Relaxed structures: R3m CsGeI3(11-20) on P41212 SiO2(100)

2 cells of CsGeI3(11-20) on 3 of SiO2(100), with [1-102] along [011]; the film is strained by +1.2% and −0.6% in the plane and +0.3% along its normal. The learned potential PET-MAD placed the film on the substrate, for up to three pairs of terminations. DFT then relaxed up to 6 Å on each side of the interface, with the rest of the substrate held and the rest of the film rigid, and the same atoms of each slab alone.

The interface (12 Cs, 12 Ge, 36 I, 96 O and 48 Si atoms), relaxed in r2SCAN+rVV10:
204
Lattice="4.9536 6.8552 0 -9.9073 6.8552 0 0 0 57.6" pbc="T T F"
O -3.817 3.572 6.501
O 1.137 3.572 6.501
O -3.817 10.427 6.501
O -4.325 6.293 6.98
O 0.629 6.293 6.98
O -4.325 13.148 6.98
O -6.868 5.474 7.06
O -1.915 5.474 7.06
O 3.039 5.474 7.06
Si -3.462 4.84 7.263
Si 1.492 4.84 7.263
Si -5.82 6.593 7.305
Si -0.867 6.593 7.305
Si 4.087 6.593 7.305
Si -3.462 11.696 7.263
O -1.288 1.179 7.771
O -6.242 8.034 7.771
O -1.288 8.034 7.771
O -3.611 4.765 8.92
O 1.343 4.765 8.92
O -3.611 11.62 8.92
Si -1.517 1.758 9.296
Si -6.471 8.613 9.296
Si -1.517 8.613 9.296
O -3.048 2.177 9.493
O -8.001 9.032 9.493
O -3.048 9.032 9.493
O -0.561 3.012 9.58
O -5.515 9.867 9.58
O -0.561 9.867 9.58
Si -3.976 3.47 9.802
Si 0.978 3.47 9.802
Si -3.976 10.325 9.802
O -6.112 7.317 10.204
O -1.158 7.317 10.204
O 3.796 7.317 10.204
O -3.779 3.877 11.352
O 1.174 3.877 11.352
O -3.779 10.733 11.352
Si -5.918 6.855 11.748
Si -0.964 6.855 11.748
Si 3.989 6.855 11.748
O -4.385 6.405 11.958
O 0.569 6.405 11.958
O -4.385 13.261 11.958
O -6.862 5.591 12.086
O -1.908 5.591 12.086
O 3.046 5.591 12.086
Si -3.441 5.141 12.296
Si 1.512 5.141 12.296
Si -3.441 11.997 12.296
O -1.303 1.264 12.691
O -6.256 8.119 12.691
O -1.303 8.119 12.691
O -3.651 4.691 13.829
O 1.302 4.691 13.829
O -3.651 11.547 13.829
Si -1.512 1.714 14.224
Si -6.466 8.569 14.224
Si -1.513 8.569 14.224
O -3.046 2.164 14.434
O -7.999 9.019 14.434
O -3.046 9.019 14.434
O -0.569 2.978 14.562
O -5.523 9.833 14.562
O -0.569 9.833 14.562
Si -3.989 3.428 14.773
Si 0.964 3.428 14.773
Si -3.989 10.283 14.773
O -6.128 7.305 15.168
O -1.174 7.305 15.168
O 3.779 7.305 15.168
O -3.779 3.877 16.306
O 1.174 3.877 16.306
O -3.779 10.733 16.306
Si -5.918 6.855 16.701
Si -0.964 6.855 16.701
Si 3.989 6.855 16.701
O -4.385 6.405 16.911
O 0.569 6.405 16.911
O -4.385 13.261 16.911
O -6.862 5.591 17.039
O -1.908 5.591 17.039
O 3.046 5.591 17.039
Si -3.441 5.141 17.249
Si 1.512 5.141 17.249
Si -3.441 11.997 17.249
O -1.303 1.264 17.645
O -6.256 8.119 17.645
O -1.303 8.119 17.645
O -3.651 4.691 18.782
O 1.302 4.691 18.782
O -3.651 11.547 18.782
Si -1.512 1.714 19.178
Si -6.466 8.569 19.178
Si -1.513 8.569 19.178
O -3.046 2.164 19.388
O -7.999 9.019 19.388
O -3.046 9.019 19.388
O -0.569 2.978 19.516
O -5.523 9.833 19.516
O -0.569 9.833 19.516
Si -3.989 3.428 19.726
Si 0.964 3.428 19.726
Si -3.989 10.283 19.726
O -6.044 7.337 20.125
O -1.163 7.303 20.144
O 3.701 7.372 20.192
O -3.755 10.788 21.246
O 1.184 3.774 21.275
O -3.784 3.873 21.26
O -9.197 6.512 21.528
Si -0.87 6.739 21.638
Si 4.067 6.745 21.618
O 3.211 5.377 21.709
Si -5.802 6.877 21.651
O 0.681 6.283 21.772
O -6.725 5.571 21.881
O -4.265 6.434 21.885
O -1.84 5.486 22.005
Si -3.343 12.136 22.041
Si 1.681 5.056 22.106
Si -3.4 5.107 22.224
O -6.206 8.085 22.64
O -1.111 7.92 22.689
O 3.68 7.602 22.916
O -2.849 9.575 23.618
O -3.668 12.02 23.632
O -3.752 4.614 23.734
O 1.663 4.649 23.672
O -0.231 2.868 23.944
Si -1.657 8.566 24.052
Si -6.11 8.685 24.145
O -5.397 10.15 24.117
Si -1.278 1.654 24.249
O -2.786 2.248 24.342
Si -3.869 10.589 24.329
Si 1.181 3.37 24.523
O -7.639 9.031 24.613
O -0.425 9.469 24.624
Si -3.933 3.312 24.682
O -2.279 7.522 25.103
O -5.24 7.716 25.081
O -0.867 0.935 25.623
Ge -3.803 7.431 26.205
I -3.288 10.636 26.706
I 0.688 4.252 26.763
I -3.751 4.076 27.012
Ge -0.865 1.529 27.4
I -8.49 7.29 28.193
Cs -1.117 7.365 28.859
Cs -6.283 10.421 29.005
I -4.705 7.186 30.121
I 2.506 7.231 30.283
I -0.174 3.898 30.366
I -2.354 10.777 30.474
Cs -3.704 3.898 32.509
Ge 1.548 5.719 32.511
Cs -8.657 7.326 32.509
I -1.313 7.328 32.512
Ge -3.406 9.147 32.511
I -6.267 10.755 32.512
I -0.027 3.868 34.62
I -4.981 7.296 34.62
I 2.452 7.298 34.576
I -2.501 10.726 34.576
Ge -0.929 2.291 36.691
I -3.79 3.9 36.693
Ge -5.883 5.719 36.691
I -8.743 7.328 36.693
Cs -1.227 7.326 36.69
Cs -6.18 10.754 36.69
I -0.024 3.87 38.757
I -4.978 7.298 38.757
I 2.449 7.296 38.801
I -2.504 10.723 38.801
Cs -3.704 3.898 40.871
Ge 1.548 5.719 40.873
Cs -8.657 7.326 40.871
I -1.313 7.328 40.875
Ge -3.406 9.147 40.873
I -6.267 10.755 40.875
I 2.452 7.298 42.938
I -2.501 10.726 42.938
I -0.027 3.868 42.982
I -4.981 7.296 42.982
Ge -0.929 2.291 45.054
I -3.79 3.9 45.056
Ge -5.883 5.719 45.054
I -8.743 7.328 45.056
Cs -1.227 7.326 45.052
Cs -6.18 10.754 45.052
I 2.386 7.201 47.087
I -2.567 10.628 47.087
I -0.024 3.848 47.164
I -4.977 7.276 47.164
Cs -3.664 3.851 48.917
Cs -8.617 7.279 48.917
I -1.256 7.415 49.377
I -6.21 10.843 49.377
Ge 1.766 5.979 49.47
Ge -3.187 9.406 49.47
I 3.006 7.813 51.049
I -1.947 11.241 51.049

The strained slab of R3m CsGeI3(11-20) alone (12 Cs, 12 Ge and 36 I atoms), relaxed in r2SCAN+rVV10:
60
Lattice="4.9536 6.8552 0 -9.9073 6.8552 0 0 0 38.4" pbc="T T F"
I 0.533 4.402 6.96
I -4.419 7.827 6.959
Ge -0.696 2.595 8.546
Ge -5.649 6.021 8.546
I -3.672 4.071 8.649
I -8.624 7.501 8.648
Cs -1.166 7.308 9.06
Cs -6.121 10.733 9.059
I 2.476 7.3 10.806
I -2.479 10.729 10.806
I -0.081 3.809 10.918
I -5.033 7.236 10.918
Cs -3.671 3.944 12.918
Ge 1.58 5.765 12.919
Cs -8.625 7.372 12.918
I -1.281 7.373 12.921
Ge -3.374 9.192 12.919
I -6.235 10.801 12.921
I 0.005 3.914 15.029
I -4.949 7.341 15.029
I 2.485 7.344 14.985
I -2.469 10.771 14.985
Ge -0.897 2.337 17.1
I -3.758 3.946 17.102
Ge -5.851 5.765 17.1
I -8.711 7.373 17.102
Cs -1.195 7.372 17.099
Cs -6.148 10.799 17.099
I 0.008 3.916 19.166
I -4.946 7.344 19.166
I 2.482 7.341 19.21
I -2.472 10.769 19.21
Cs -3.671 3.944 21.28
Ge 1.58 5.765 21.282
Cs -8.625 7.372 21.28
I -1.281 7.373 21.283
Ge -3.374 9.192 21.282
I -6.235 10.801 21.283
I 2.485 7.344 23.347
I -2.469 10.771 23.347
I 0.005 3.914 23.391
I -4.949 7.341 23.391
Ge -0.897 2.337 25.463
I -3.758 3.946 25.465
Ge -5.851 5.765 25.463
I -8.711 7.373 25.465
Cs -1.195 7.372 25.461
Cs -6.148 10.799 25.461
I 2.419 7.246 27.495
I -2.535 10.674 27.495
I 0.009 3.893 27.573
I -4.945 7.321 27.573
Cs -3.632 3.897 29.326
Cs -8.585 7.324 29.326
I -1.224 7.461 29.786
I -6.178 10.888 29.786
Ge 1.798 6.024 29.879
Ge -3.155 9.452 29.879
I 3.038 7.859 31.458
I -1.915 11.286 31.458
